Relaxed structures: I4mm BaSrTi2O6(110) [perovskite (100)] on P-43m Cu3VSe4(100)

2 cells of BaSrTi2O6(110) on 2 of Cu3VSe4(100), with [001] along [011]; the film is strained by −0.5% and −1.1% in the plane and +0.8% along its normal. The learned potential PET-MAD placed the film on the substrate, for up to three pairs of terminations. DFT then relaxed up to 6 Å on each side of the interface, with the rest of the substrate held and the rest of the film rigid, and the same atoms of each slab alone.

The interface (10 Ba, 24 Cu, 60 O, 32 Se, 10 Sr, 20 Ti and 8 V atoms), relaxed in r2SCAN+rVV10:
164
Lattice="5.5464 5.5464 0 -5.5464 5.5464 0 0 0 56" pbc="T T F"
Cu 2.764 2.769 7.309
Se -1.466 4.08 8.402
Se 1.457 7.002 8.399
Se 1.376 1.379 8.457
Se -1.387 9.703 8.457
Cu -0.022 2.81 9.793
Cu -2.738 5.523 9.79
Cu 2.727 5.563 9.792
Cu 0.015 8.27 9.791
V 2.77 8.315 9.765
V 2.768 2.768 9.852
Se 4.125 6.958 11.147
Se 1.412 9.669 11.146
Se 1.412 4.126 11.168
Se -1.422 6.956 11.168
Cu -2.773 2.773 12.574
Cu 2.773 2.773 12.574
Se 1.415 1.415 13.989
Se -1.415 4.131 13.989
Se 4.131 4.131 13.989
Se 1.415 6.962 13.989
V -2.773 2.773 15.347
Cu 0 2.773 15.347
V 2.773 2.773 15.347
Cu -2.773 5.546 15.347
Cu 2.773 5.546 15.347
Cu 0 8.32 15.347
Se -1.415 1.415 16.705
Se -4.131 4.131 16.705
Se 1.415 4.131 16.705
Se -1.415 6.962 16.705
Cu -2.773 2.773 18.12
Cu 2.773 2.773 18.12
Se 1.415 1.415 19.536
Se -1.415 4.131 19.536
Se 4.131 4.131 19.536
Se 1.415 6.962 19.536
V -2.773 2.773 20.894
Cu 0 2.773 20.894
V 2.773 2.773 20.894
Cu -2.773 5.546 20.894
Cu 2.773 5.546 20.894
Cu 0 8.32 20.894
Se -1.415 1.415 22.252
Se -4.131 4.131 22.252
Se 1.415 4.131 22.252
Se -1.415 6.962 22.252
Cu 2.77 8.317 23.642
Cu 2.768 2.769 23.666
Se -1.417 4.132 25.045
Se 1.405 6.953 25.039
Se 4.11 4.135 25.081
Se -4.124 6.948 25.079
Cu 0.011 2.799 26.398
Cu 2.702 5.519 26.429
Cu -2.718 5.566 26.433
Cu -0.031 8.274 26.397
V 2.765 8.316 26.378
V 2.765 2.769 26.454
Se 4.132 6.947 27.736
Se 1.388 9.683 27.726
Se 1.423 4.07 27.819
Se -1.447 7.016 27.829
Cu 2.735 8.294 28.992
Ba 2.709 5.451 30.843
Ba -2.843 5.576 30.842
O 2.701 8.28 30.812
O -0.06 5.511 30.935
O 5.486 5.511 30.929
O 2.705 2.736 30.953
Sr -0.045 2.74 31.108
Sr -0.086 8.282 31.105
Ti 2.702 2.739 32.826
O -1.462 4.112 32.817
Ti -0.073 5.511 32.799
Ti 5.472 5.513 32.801
O 1.337 6.907 32.828
O 4.088 6.907 32.827
O 1.333 9.659 32.829
O 1.327 1.345 32.868
O 1.325 4.127 32.868
O 4.093 4.129 32.857
O -1.452 6.891 32.864
Ti 2.701 8.287 32.909
O 2.719 8.29 34.818
Ba -0.064 2.738 34.873
O 2.721 2.743 34.874
Sr -2.866 5.549 34.862
O -0.059 5.505 34.869
Sr 2.68 5.48 34.863
O 5.489 5.505 34.868
Ba -0.092 8.284 34.873
Ti 2.645 2.745 36.829
O 1.351 4.113 36.826
Ti -0.128 5.518 36.831
Ti 5.418 5.518 36.831
O -4.182 6.884 36.813
O -1.422 6.886 36.835
O 1.364 6.884 36.813
O 4.125 6.886 36.835
Ti 2.645 8.291 36.829
O 1.351 9.659 36.826
O -1.409 4.11 36.85
O -1.409 9.656 36.85
Sr -0.106 2.737 38.817
O 2.717 2.73 38.818
Ba -2.86 5.51 38.817
O -0.046 5.52 38.818
Ba 2.687 5.51 38.817
O 5.501 5.52 38.818
Sr -0.106 8.284 38.817
O 2.717 8.276 38.818
Ti 2.645 2.744 40.804
O -1.409 4.11 40.786
O 1.351 4.113 40.809
Ti -0.128 5.518 40.803
Ti 5.418 5.518 40.803
O -4.182 6.883 40.824
O -1.422 6.886 40.8
O 1.364 6.883 40.824
O 4.125 6.886 40.8
Ti 2.645 8.291 40.804
O -1.409 9.657 40.786
O 1.351 9.659 40.809
Ba -0.086 2.737 42.791
O 2.728 2.747 42.792
Sr -2.88 5.511 42.791
O -0.056 5.503 42.792
Sr 2.667 5.511 42.791
O 5.491 5.503 42.792
Ba -0.086 8.283 42.791
O 2.728 8.293 42.792
Ti 2.634 2.74 44.746
Ti -0.141 5.512 44.746
Ti 5.406 5.512 44.746
O -4.18 6.893 44.748
O 1.367 6.893 44.748
Ti 2.634 8.286 44.746
O -1.409 4.122 44.78
O 1.366 4.12 44.755
O -1.416 6.884 44.769
O 4.13 6.884 44.769
O -1.409 9.669 44.78
O 1.366 9.666 44.755
O 2.728 2.733 46.747
O -0.04 5.511 46.746
O 5.506 5.511 46.746
O 2.728 8.279 46.747
Ba -2.863 5.513 46.795
Ba 2.684 5.513 46.795
Sr -0.112 2.744 46.877
Sr -0.112 8.291 46.877
Ti 2.613 2.74 48.615
Ti -0.152 5.516 48.612
Ti 5.394 5.516 48.612
Ti 2.613 8.287 48.615
O -1.361 4.122 48.72
O 1.384 4.097 48.729
O -4.158 6.917 48.736
O -1.361 6.897 48.72
O 1.388 6.917 48.736
O 4.186 6.897 48.72
O 1.384 9.643 48.729
O -1.361 9.669 48.72

The strained slab of I4mm BaSrTi2O6(110) [perovskite (100)] alone (10 Ba, 60 O, 10 Sr and 20 Ti atoms), relaxed in r2SCAN+rVV10:
100
Lattice="5.5464 5.5464 0 -5.5464 5.5464 0 0 0 32" pbc="T T F"
O 2.704 2.731 7.096
Ba -2.853 5.507 7.076
O -0.073 5.507 7.096
Ba 2.694 5.506 7.075
O 5.474 5.507 7.096
O 2.703 8.278 7.096
Sr -0.08 2.732 7.358
Sr -0.081 8.279 7.358
O 1.317 1.343 9.039
Ti 2.692 2.734 9.009
O -1.462 4.122 9.033
O 1.317 4.121 9.036
O 4.084 4.122 9.033
Ti -0.084 5.506 9.008
Ti 5.462 5.507 9.008
O -1.463 6.888 9.037
O 1.317 6.889 9.039
O 4.083 6.888 9.037
Ti 2.691 8.281 9.008
O 1.317 9.667 9.036
O 2.711 2.738 11.04
O -0.067 5.501 11.042
O 5.479 5.501 11.042
O 2.711 8.285 11.041
Ba -0.088 2.733 11.07
Sr -2.876 5.509 11.062
Sr 2.67 5.509 11.062
Ba -0.087 8.279 11.07
Ti 2.635 2.74 13.014
O -1.418 4.106 13.034
O 1.342 4.109 13.011
Ti -0.138 5.513 13.015
Ti 5.409 5.514 13.015
O -4.192 6.879 12.997
O -1.431 6.881 13.02
O 1.355 6.879 12.997
O 4.115 6.881 13.02
Ti 2.635 8.287 13.014
O -1.418 9.652 13.034
O 1.342 9.655 13.011
Sr -0.116 2.733 15.002
O 2.708 2.726 15.002
Ba -2.869 5.506 15.002
O -0.055 5.515 15.002
Ba 2.677 5.506 15.002
O 5.491 5.515 15.002
Sr -0.116 8.28 15.002
O 2.708 8.272 15.002
Ti 2.635 2.74 16.988
O -1.419 4.106 16.971
O 1.342 4.108 16.994
Ti -0.138 5.514 16.987
Ti 5.409 5.514 16.987
O -4.192 6.879 17.008
O -1.432 6.882 16.984
O 1.355 6.879 17.008
O 4.115 6.882 16.984
Ti 2.635 8.287 16.988
O -1.419 9.652 16.971
O 1.342 9.655 16.994
Ba -0.096 2.733 18.976
O 2.718 2.742 18.976
Sr -2.889 5.506 18.975
O -0.065 5.499 18.976
Sr 2.657 5.506 18.975
O 5.481 5.499 18.976
Ba -0.096 8.279 18.976
O 2.718 8.289 18.976
Ti 2.624 2.735 20.93
O 1.357 4.116 20.94
Ti -0.15 5.507 20.93
Ti 5.396 5.507 20.93
O -4.189 6.889 20.933
O 1.357 6.889 20.933
Ti 2.625 8.282 20.93
O 1.357 9.662 20.94
O -1.419 4.118 20.965
O -1.426 6.879 20.954
O 4.12 6.879 20.954
O -1.419 9.664 20.965
O 2.719 2.728 22.931
O -0.05 5.506 22.93
O 5.497 5.506 22.93
O 2.719 8.275 22.931
Ba -2.873 5.508 22.98
Ba 2.674 5.508 22.98
Sr -0.122 2.74 23.061
Sr -0.122 8.286 23.061
Ti 2.603 2.736 24.8
Ti -0.162 5.511 24.796
Ti 5.385 5.511 24.796
Ti 2.603 8.282 24.8
O -1.371 4.118 24.904
O 1.374 4.093 24.913
O -4.168 6.912 24.92
O -1.37 6.893 24.905
O 1.378 6.912 24.92
O 4.176 6.893 24.905
O 1.374 9.639 24.913
O -1.371 9.665 24.904

The interface (10 Ba, 24 Cu, 60 O, 32 Se, 10 Sr, 20 Ti and 8 V atoms), relaxed in r2SCAN+rVV10:
164
Lattice="5.5464 5.5464 0 -5.5464 5.5464 0 0 0 56" pbc="T T F"
Cu 2.764 2.769 7.397
Se 1.376 1.379 8.545
Se -1.466 4.08 8.49
Se 1.457 7.002 8.487
Se -1.387 9.703 8.545
Cu -0.022 2.81 9.881
V 2.768 2.768 9.94
Cu -2.738 5.523 9.878
Cu 2.727 5.563 9.879
Cu 0.015 8.27 9.879
V 2.77 8.315 9.853
Se 4.125 6.958 11.234
Se 1.412 9.669 11.233
Se 1.412 4.126 11.256
Se -1.422 6.956 11.255
Cu -2.773 2.773 12.662
Cu 2.773 2.773 12.662
Se 1.415 1.415 14.077
Se -1.415 4.131 14.077
Se 4.131 4.131 14.077
Se 1.415 6.962 14.077
V -2.773 2.773 15.435
Cu 0 2.773 15.435
V 2.773 2.773 15.435
Cu -2.773 5.546 15.435
Cu 2.773 5.546 15.435
Cu 0 8.32 15.435
Se -1.415 1.415 16.793
Se -4.131 4.131 16.793
Se 1.415 4.131 16.793
Se -1.415 6.962 16.793
Cu -2.773 2.773 18.208
Cu 2.773 2.773 18.208
Se 1.415 1.415 19.623
Se -1.415 4.131 19.623
Se 4.131 4.131 19.623
Se 1.415 6.962 19.623
V -2.773 2.773 20.981
Cu 0 2.773 20.981
V 2.773 2.773 20.981
Cu -2.773 5.546 20.981
Cu 2.773 5.546 20.981
Cu 0 8.32 20.981
Se -1.415 1.415 22.339
Se -4.131 4.131 22.339
Se 1.415 4.131 22.339
Se -1.415 6.962 22.339
Cu 2.772 8.319 23.731
Cu 2.776 2.778 23.761
Se -1.407 4.143 25.127
Se 1.406 6.959 25.138
Se 1.417 1.426 25.179
Se 4.125 4.135 25.187
V -2.775 2.784 26.456
Cu 0.022 2.835 26.524
Cu 2.719 5.532 26.535
Cu -2.718 5.577 26.516
Cu -0.023 8.275 26.528
V 2.771 2.777 26.561
Se -1.399 1.412 27.814
Se -4.151 4.167 27.803
Se 1.453 4.095 27.932
Se -1.451 7 27.925
Cu -2.743 2.829 29.027
O -0.07 2.76 30.801
Ti 1.163 4.104 30.838
O -2.812 5.512 30.805
O -0.051 5.481 30.781
O 2.758 5.514 30.815
O 5.478 5.515 30.807
Ti -1.603 6.886 30.84
O -2.8 8.278 30.845
O -0.054 8.333 30.802
Ti 4.061 6.764 30.91
O 2.735 8.316 30.867
Ti 1.178 9.654 30.907
Sr -1.515 4.12 32.645
Ba 1.283 1.354 32.736
Sr 3.988 4.063 32.689
Ba 1.264 6.874 32.705
O 1.296 4.119 32.76
O -1.459 6.881 32.76
O 4.088 6.878 32.772
O 1.293 9.672 32.769
O 2.697 2.722 34.737
O -2.85 5.503 34.74
O 2.696 5.504 34.74
O 2.694 8.264 34.74
O -0.074 2.727 34.764
Ti 1.23 4.11 34.752
O -0.073 5.501 34.761
O 5.476 5.499 34.768
Ti -1.537 6.873 34.752
Ti 4.001 6.882 34.77
O -0.072 8.274 34.761
Ti 1.229 9.658 34.771
Sr 1.245 1.337 36.722
Ba -1.508 4.11 36.722
O 1.306 4.12 36.723
Ba 4.038 4.11 36.722
O -1.478 6.877 36.723
Sr 1.245 6.884 36.722
O 4.069 6.877 36.723
O 1.305 9.666 36.723
O -0.058 2.711 38.691
O 2.702 2.713 38.714
Ti 1.223 4.118 38.708
O -2.831 5.483 38.728
O -0.071 5.486 38.705
O 2.716 5.483 38.728
O 5.476 5.486 38.705
Ti -1.55 6.891 38.709
Ti 3.996 6.891 38.709
O -0.058 8.257 38.691
O 2.702 8.259 38.714
Ti 1.223 9.664 38.708
Ba 1.265 1.337 40.696
Sr -1.528 4.111 40.696
O 1.296 4.103 40.696
Sr 4.018 4.111 40.696
O -1.468 6.893 40.696
Ba 1.265 6.883 40.696
O 4.079 6.893 40.696
O 1.296 9.65 40.696
O -0.058 2.71 42.702
O 2.702 2.713 42.678
Ti 1.223 4.118 42.682
O -2.831 5.484 42.665
O -0.071 5.486 42.687
O 2.715 5.484 42.665
O 5.476 5.486 42.687
Ti -1.55 6.891 42.681
Ti 3.996 6.891 42.681
O -0.058 8.257 42.702
O 2.702 8.259 42.678
Ti 1.223 9.664 42.682
Sr 1.253 1.343 44.627
Ba -1.502 4.112 44.629
Ba 4.044 4.112 44.629
O -1.469 6.879 44.649
Sr 1.253 6.89 44.627
O 4.077 6.879 44.649
O 1.296 4.112 44.651
O 1.296 9.658 44.651
O -0.093 2.722 46.668
O 2.674 2.716 46.653
Ti 1.266 4.112 46.687
O -2.871 5.499 46.655
O -0.094 5.495 46.669
O 2.676 5.499 46.655
O 5.452 5.495 46.669
Ti -1.511 6.884 46.688
Ti 4.036 6.884 46.688
O -0.093 8.268 46.668
O 2.674 8.262 46.653
Ti 1.266 9.658 46.687
Sr -1.513 4.113 48.334
Sr 4.033 4.113 48.334
Ba 1.276 1.338 48.614
O 1.318 4.109 48.596
O -1.493 6.879 48.596
Ba 1.276 6.884 48.614
O 4.054 6.879 48.596
O 1.318 9.655 48.596

The strained slab of I4mm BaSrTi2O6(110) [perovskite (100)] alone (10 Ba, 60 O, 10 Sr and 20 Ti atoms), relaxed in r2SCAN+rVV10:
100
Lattice="5.5464 5.5464 0 -5.5464 5.5464 0 0 0 32" pbc="T T F"
O -0.045 2.753 7.094
O -2.791 5.503 7.109
O -0.046 5.478 7.098
O 2.755 5.503 7.109
O -2.791 8.277 7.106
O -0.045 8.3 7.094
O 2.755 8.277 7.106
O -0.046 11.025 7.098
Ti 1.191 4.116 7.2
Ti -1.574 6.891 7.202
Ti 3.972 6.891 7.202
Ti 1.191 9.662 7.2
Sr -1.531 4.117 8.928
Sr 4.016 4.117 8.928
Ba 1.264 1.343 9.011
Ba 1.264 6.889 9.011
O 1.302 4.114 9.066
O -1.469 6.894 9.067
O 4.077 6.894 9.067
O 1.302 9.66 9.066
O -2.851 5.507 11.045
O 2.695 5.507 11.045
O -0.072 2.729 11.072
O 2.692 2.721 11.053
Ti 1.221 4.117 11.07
O -0.073 5.501 11.064
O 5.473 5.501 11.064
Ti -1.554 6.889 11.07
Ti 3.993 6.889 11.07
O -0.072 8.275 11.072
O 2.693 8.267 11.053
Ti 1.222 9.663 11.07
Sr 1.241 1.343 13.026
Ba -1.512 4.116 13.026
O 1.302 4.126 13.027
Ba 4.034 4.116 13.026
O -1.482 6.883 13.027
Sr 1.241 6.89 13.026
O 4.065 6.883 13.027
O 1.302 9.672 13.027
O -0.062 2.716 14.995
O 2.699 2.719 15.018
Ti 1.219 4.124 15.012
O -2.835 5.489 15.032
O -0.075 5.492 15.009
O 2.712 5.489 15.032
O 5.472 5.492 15.009
Ti -1.554 6.897 15.013
Ti 3.992 6.897 15.013
O -0.062 8.263 14.995
O 2.699 8.265 15.018
Ti 1.219 9.67 15.012
Ba 1.261 1.343 17
Sr -1.532 4.117 17
O 1.292 4.109 17
Sr 4.014 4.117 17
O -1.472 6.899 17
Ba 1.261 6.889 17
O 4.075 6.899 17
O 1.292 9.656 17
O -0.062 2.716 19.006
O 2.698 2.719 18.982
Ti 1.219 4.124 18.986
O -2.835 5.49 18.969
O -0.075 5.492 18.991
O 2.711 5.49 18.969
O 5.472 5.492 18.991
Ti -1.554 6.897 18.985
Ti 3.992 6.897 18.985
O -0.062 8.262 19.006
O 2.698 8.265 18.982
Ti 1.219 9.67 18.986
Sr 1.249 1.349 20.931
Ba -1.506 4.118 20.933
Ba 4.04 4.118 20.933
Sr 1.249 6.896 20.931
O 1.292 4.118 20.954
O -1.474 6.885 20.953
O 4.073 6.885 20.953
O 1.292 9.664 20.954
O -0.097 2.728 22.971
O 2.67 2.722 22.957
Ti 1.262 4.118 22.991
O -2.874 5.505 22.959
O -0.098 5.501 22.973
O 2.672 5.505 22.959
O 5.448 5.501 22.973
Ti -1.515 6.89 22.992
Ti 4.032 6.89 22.992
O -0.097 8.274 22.971
O 2.67 8.268 22.957
Ti 1.262 9.664 22.991
Sr -1.517 4.119 24.638
Sr 4.029 4.119 24.638
Ba 1.272 1.344 24.918
O 1.314 4.114 24.9
O -1.497 6.885 24.899
Ba 1.272 6.89 24.918
O 4.05 6.885 24.899
O 1.314 9.661 24.9
